Relaxed surfaces of Sc2SiRu3 (P63/mmc)

Miller indices refer to the conventional cell with roughly a = 5.2 Å, c = 8.0 Å. A slab's termination, or an adsorbate's site, needn't be the most stable one. Unless it was free, the lattice is the bulk crystal's, which may come from another functional.

A (0001) slab (24 Ru, 16 Sc and 8 Si atoms, net moment 12.6 μB), relaxed in r2SCAN:
48
Lattice="5.2871 0 0 0 9.1575 0 0 0 30.5928" pbc="T T F"
Si 0 9.125 7.627
Sc 0 2.864 8.043
Sc 2.644 7.861 7.978
Ru 0 7.474 9.346
Ru 1.394 0.832 9.394
Ru 3.893 0.832 9.394
Ru 2.644 3.068 9.44
Ru 1.325 5.327 9.404
Ru 3.962 5.327 9.404
Sc 0 3.048 10.895
Sc 2.644 7.633 10.865
Si 0 9.108 11.257
Si 2.644 4.606 11.402
Sc 0 6.078 11.849
Sc 2.644 1.533 11.881
Ru 0 1.558 13.325
Ru 2.644 6.152 13.343
Ru 1.355 8.382 13.309
Ru 3.932 8.382 13.309
Ru 1.294 3.789 13.352
Ru 3.993 3.789 13.352
Sc 2.644 1.522 14.79
Sc 0 6.112 14.781
Si 2.644 4.598 15.315
Si 0 9.139 15.278
Sc 0 3.057 15.803
Sc 2.644 7.625 15.812
Ru 1.35 0.789 17.241
Ru 3.937 0.789 17.241
Ru 2.644 3.02 17.268
Ru 1.289 5.355 17.284
Ru 3.999 5.355 17.284
Ru 0 7.585 17.25
Sc 0 3.045 18.712
Sc 2.644 7.658 18.744
Si 0 9.131 19.191
Si 2.644 4.628 19.335
Sc 2.644 1.53 19.698
Sc 0 6.103 19.727
Ru 0 1.511 21.153
Ru 1.25 3.746 21.199
Ru 4.038 3.746 21.199
Ru 2.644 6.262 21.247
Ru 1.319 8.41 21.189
Ru 3.968 8.41 21.189
Sc 2.644 1.715 22.55
Sc 0 5.876 22.614
Si 2.644 4.611 22.966

A (0001) slab (12 Ru, 8 Sc and 4 Si atoms, net moment 6.8 μB), relaxed in r2SCAN with the first 10 atoms held:
24
Lattice="5.2871 0 0 -2.6435 4.5788 0 0 0 30.0895" pbc="T T F"
Sc 2.644 1.526 11.877
Ru 0 1.565 13.335
Ru -1.288 3.796 13.335
Ru 1.288 3.796 13.335
Sc 2.644 1.526 14.793
Si 0 0 15.296
Sc 0 3.053 15.8
Ru 1.355 0.783 17.258
Ru 3.932 0.783 17.258
Ru 2.644 3.014 17.258
Si 0 0 7.638
Sc 0 3.053 7.97
Ru 1.389 0.802 9.404
Ru 3.898 0.802 9.404
Ru 2.644 2.975 9.404
Sc 0 3.053 10.878
Si 0 0 11.312
Sc 0 3.053 18.751
Si 0 0 19.224
Sc 2.644 1.526 19.693
Ru 0 1.548 21.19
Ru -1.303 3.805 21.19
Ru 1.303 3.805 21.19
Sc 2.644 1.526 22.507

A (10-12) slab (24 Ru, 16 Sc and 8 Si atoms, net moment 12.5 μB), relaxed in r2SCAN:
48
Lattice="5.2871 0 0 0 12.0593 0 0 0 26.588" pbc="T T F"
Sc 0 2.225 7.656
Ru 1.367 11.867 8.04
Ru 3.92 11.867 8.04
Sc 2.644 9.093 8.312
Ru 0 5.274 8.536
Si 0 7.627 8.887
Si 2.644 1.597 8.995
Ru 0 10.087 9.173
Sc 2.644 5.953 9.394
Ru 1.302 3.483 9.781
Ru 3.985 3.483 9.781
Sc 0 0.75 10.267
Sc 2.644 11.035 10.455
Ru 1.377 8.327 10.806
Ru 3.91 8.327 10.806
Sc 0 5.693 11.17
Ru 2.644 1.722 11.439
Si 0 10.176 11.738
Si 2.644 4.176 11.803
Ru 2.644 6.641 12.256
Sc 0 2.714 12.383
Ru 1.348 12.055 12.796
Ru 3.939 12.055 12.796
Sc 2.644 9.372 13.19
Sc 0 7.572 13.398
Ru 1.295 4.889 13.792
Ru 3.992 4.889 13.792
Sc 2.644 2.171 14.205
Ru 0 10.303 14.332
Si 0 0.709 14.785
Si 2.644 6.768 14.85
Ru 0 3.163 15.149
Sc 2.644 11.251 15.418
Ru 1.266 8.617 15.782
Ru 4.021 8.617 15.782
Sc 0 5.909 16.133
Sc 2.644 4.135 16.321
Ru 1.342 1.402 16.807
Ru 3.946 1.402 16.807
Sc 0 10.991 17.194
Ru 2.644 6.857 17.415
Si 0 3.288 17.593
Si 2.644 9.317 17.702
Ru 2.644 11.67 18.052
Sc 0 7.851 18.276
Ru 1.277 5.077 18.548
Ru 4.01 5.077 18.548
Sc 2.644 2.66 18.932

A (10-11) slab (36 Ru, 24 Sc and 12 Si atoms, net moment 17.5 μB), relaxed in r2SCAN:
72
Lattice="5.2871 0 0 0 18.1693 0 0 0 26.764" pbc="T T F"
Si 0 3.322 7.801
Ru 0 0.997 7.993
Sc 2.644 6.971 8.043
Ru 2.644 10.114 8.072
Sc 0 15.952 8.093
Sc 2.644 2.064 8.503
Sc 0 11.149 8.576
Ru 1.357 4.767 9.082
Ru 3.93 4.767 9.082
Ru 1.365 13.807 9.156
Ru 3.922 13.807 9.156
Si 0 6.694 9.55
Si 2.644 15.824 9.557
Ru 1.312 8.828 9.682
Ru 3.975 8.828 9.682
Ru 1.317 17.9 9.694
Ru 3.97 17.9 9.694
Sc 0 2.262 10.383
Sc 2.644 11.367 10.352
Ru 0 12.631 10.943
Ru 2.644 3.589 10.96
Sc 2.644 6.451 11.074
Sc 0 15.508 11.054
Si 2.644 1.109 11.392
Si 0 10.159 11.413
Sc 0 4.786 11.83
Ru 0 7.693 11.793
Ru 2.644 16.785 11.815
Sc 2.644 13.881 11.851
Sc 2.644 8.964 12.446
Sc 0 18.04 12.446
Ru 1.344 11.472 13.042
Ru 3.943 11.472 13.042
Ru 1.292 2.382 13.052
Ru 3.996 2.382 13.052
Si 2.644 4.469 13.382
Si 0 13.554 13.382
Ru 1.292 6.556 13.712
Ru 3.996 6.556 13.712
Ru 1.344 15.636 13.721
Ru 3.943 15.636 13.721
Sc 0 9.068 14.318
Sc 2.644 18.144 14.318
Sc 0 4.152 14.934
Ru 2.644 10.322 14.949
Sc 2.644 13.227 14.913
Ru 0 1.245 14.971
Si 2.644 7.83 15.372
Si 0 16.948 15.351
Sc 2.644 2.487 15.689
Sc 0 11.6 15.71
Ru 2.644 5.349 15.804
Ru 0 14.477 15.821
Sc 0 6.677 16.381
Sc 2.644 15.741 16.412
Ru 1.312 0.111 17.082
Ru 3.975 0.111 17.082
Ru 1.317 9.207 17.07
Ru 3.97 9.207 17.07
Si 0 2.244 17.214
Si 2.644 11.284 17.207
Ru 1.365 13.301 17.608
Ru 3.922 13.301 17.608
Ru 1.357 4.172 17.682
Ru 3.93 4.172 17.682
Sc 0 15.958 18.188
Sc 2.644 6.875 18.261
Sc 2.644 1.967 18.721
Sc 0 11.156 18.671
Ru 2.644 16.994 18.692
Ru 0 7.941 18.771
Si 0 5.616 18.963

A (11-22) slab (30 Ru, 20 Sc and 10 Si atoms, net moment 12.5 μB), relaxed in r2SCAN:
60
Lattice="9.1575 0 0 0 9.4615 0 0 0 25.8615" pbc="T T F"
Ru 3.089 0.303 7.679
Sc 7.74 1.057 8.343
Sc 6.085 5.819 8.356
Ru 3.634 4.318 8.605
Ru 0.992 8.898 8.611
Si 4.574 1.882 8.715
Ru 8.674 4.313 8.725
Si 9.147 6.63 8.742
Ru 5.188 8.901 8.687
Sc 1.698 2.176 8.876
Sc 2.99 6.835 8.881
Ru 6.198 3.417 9.537
Ru 7.553 8.19 9.582
Sc 1.572 4.603 10.549
Sc 3.044 9.337 10.529
Ru 8.44 2.683 10.57
Ru 5.31 7.39 10.638
Si 0.004 0.296 10.702
Si 4.632 5.012 10.689
Ru 3.81 2.707 10.834
Ru 0.815 7.424 10.878
Sc 6.106 0.741 10.981
Sc 7.679 5.466 10.984
Ru 1.571 1.917 11.897
Ru 3.018 6.64 11.903
Sc 6.127 3.156 12.546
Sc 7.607 7.876 12.566
Ru 3.79 1.22 12.933
Ru 8.365 1.193 12.897
Si 0 3.553 12.931
Ru 5.368 5.886 12.929
Si 4.579 8.283 12.931
Ru 0.793 5.912 12.965
Sc 3.03 3.949 13.316
Sc 1.551 8.69 13.295
Ru 6.14 0.465 13.959
Ru 7.586 5.188 13.965
Sc 1.479 1.639 14.877
Sc 3.051 6.364 14.88
Ru 5.348 4.398 15.028
Ru 8.343 9.143 14.983
Si 4.525 2.093 15.172
Si 9.153 6.809 15.16
Ru 3.848 9.177 15.223
Sc 7.585 2.502 15.313
Ru 0.717 4.423 15.292
Sc 6.113 7.23 15.332
Ru 2.96 3.688 16.324
Ru 1.605 8.377 16.28
Sc 6.168 0.27 16.98
Sc 7.459 4.929 16.985
Si 0.01 0.475 17.119
Ru 0.483 2.792 17.137
Si 4.584 5.223 17.146
Ru 3.97 7.665 17.174
Ru 5.524 2.787 17.257
Ru 8.165 7.669 17.25
Sc 3.073 1.286 17.505
Sc 1.418 6.048 17.519
Ru 6.069 6.802 18.183

A (20-23) slab (36 Ru, 24 Sc and 12 Si atoms, net moment 17.9 μB), relaxed in r2SCAN with the first 30 atoms held:
72
Lattice="5.2871 0 0 2.6435 20.8554 0 0 0 25.6964" pbc="T T F"
Sc 5.287 7.224 10.697
Sc 2.644 0.499 10.895
Ru 2.644 3.334 11.4
Ru 3.932 13.8 11.356
Ru 6.642 13.8 11.356
Si 2.644 5.84 11.514
Ru 2.644 8.347 11.628
Ru 3.999 18.737 11.672
Ru 6.575 18.737 11.672
Sc 2.644 11.182 12.133
Sc 5.287 4.456 12.331
Sc 2.644 16.144 12.42
Si 2.644 20.728 12.375
Sc 5.287 9.419 12.618
Ru 1.355 1.864 13.078
Ru 3.932 1.864 13.078
Ru 5.287 12.253 13.122
Si 5.287 14.76 13.237
Ru 1.288 6.801 13.395
Ru 3.999 6.801 13.395
Ru 5.287 17.267 13.351
Sc 5.287 20.101 13.855
Sc 2.644 4.209 14.142
Si 2.644 8.792 14.098
Sc 2.644 13.376 14.054
Sc 2.644 18.339 14.341
Ru 5.287 0.318 14.845
Ru 3.999 10.784 14.801
Ru 6.575 10.784 14.801
Si 5.287 2.825 14.959
Sc 5.287 3.323 7.675
Ru 5.287 6.491 8.154
Si 5.287 8.854 8.292
Ru 5.287 11.544 8.295
Ru 1.357 0.943 8.39
Ru 3.93 0.943 8.39
Sc 2.644 7.408 8.815
Sc 5.287 13.963 8.831
Si 2.644 2.861 9.035
Sc 2.644 12.141 9.121
Sc 5.287 19.077 9.099
Ru 1.323 4.884 9.555
Ru 3.964 4.884 9.555
Ru 2.644 15.344 9.73
Ru 2.644 20.214 9.804
Si 2.644 17.716 9.879
Ru 1.376 9.812 9.978
Ru 3.911 9.812 9.978
Sc 5.287 2.237 10.452
Si 5.287 11.766 10.691
Sc 5.287 16.27 10.74
Ru 5.287 5.251 14.992
Ru 3.946 15.755 15.185
Ru 6.629 15.755 15.185
Sc 5.287 8.101 15.554
Sc 2.644 1.473 15.678
Si 5.287 17.736 15.77
Sc 5.287 13.335 15.852
Sc 2.644 6.332 16.175
Ru 3.991 19.683 16.417
Ru 6.583 19.683 16.417
Ru 2.644 9.297 16.631
Si 2.644 11.775 16.593
Ru 2.644 14.152 16.629
Ru 1.419 3.691 16.819
Ru 3.868 3.691 16.819
Sc 2.644 17.324 17.139
Si 5.287 5.676 17.338
Sc 5.287 1.498 17.445
Sc 5.287 10.341 17.355
Ru 1.277 7.681 17.989
Ru 4.01 7.681 17.989

A (10-13) slab (30 Ru, 20 Sc and 10 Si atoms, net moment 14.8 μB), relaxed in r2SCAN with the first 19 atoms held:
60
Lattice="5.2871 0 0 2.6435 15.8193 0 0 0 26.0468" pbc="T T F"
Ru 3.932 13.496 11.036
Ru 6.642 13.496 11.036
Sc 2.644 0.371 11.177
Ru 5.287 4.278 11.784
Si 2.644 7.868 11.992
Ru 5.287 11.457 12.201
Sc 2.644 15.364 12.808
Ru 1.355 2.239 12.948
Ru 3.932 2.239 12.948
Sc 2.644 4.967 13.069
Si 5.287 13.789 13.128
Sc 5.287 6.792 13.186
Ru 3.999 9.52 13.307
Ru 6.575 9.52 13.307
Sc 2.644 12.214 13.448
Ru 2.644 0.302 14.055
Si 5.287 3.892 14.263
Ru 2.644 7.482 14.472
Sc 5.287 11.388 15.079
Si 2.644 15.709 7.721
Ru 2.644 3.705 7.868
Sc 5.287 7.402 8.39
Sc 5.287 14.997 8.539
Ru 4.008 10.202 8.58
Ru 6.566 10.202 8.58
Sc 2.644 12.744 8.568
Ru 1.377 1.619 8.744
Ru 3.91 1.619 8.744
Si 2.644 5.857 8.728
Sc 5.287 4.05 8.864
Ru 2.644 8.246 9.423
Si 5.287 11.885 9.733
Ru 2.644 15.382 10.052
Sc 2.644 3.542 10.538
Ru 1.261 6.224 10.703
Ru 4.026 6.224 10.703
Si 5.287 1.897 10.832
Sc 5.287 8.983 10.8
Sc 2.644 10.761 10.906
Sc 5.287 1.072 15.297
Ru 3.924 14.081 15.259
Ru 6.65 14.081 15.259
Sc 2.644 2.813 15.449
Si 2.644 9.841 15.358
Ru 1.38 5.551 15.568
Ru 3.907 5.551 15.568
Sc 5.287 8.272 15.697
Ru 2.644 12.219 16.495
Si 5.287 15.756 16.485
Ru 5.287 3.554 16.853
Sc 2.644 7.661 17.363
Ru 3.975 10.188 17.382
Ru 6.6 10.188 17.382
Si 5.287 5.963 17.549
Sc 5.287 12.817 17.548
Sc 2.644 15.017 17.647
Ru 1.372 1.603 17.664
Ru 3.915 1.603 17.664
Sc 2.644 4.375 17.878
Ru 5.287 8.191 18.339
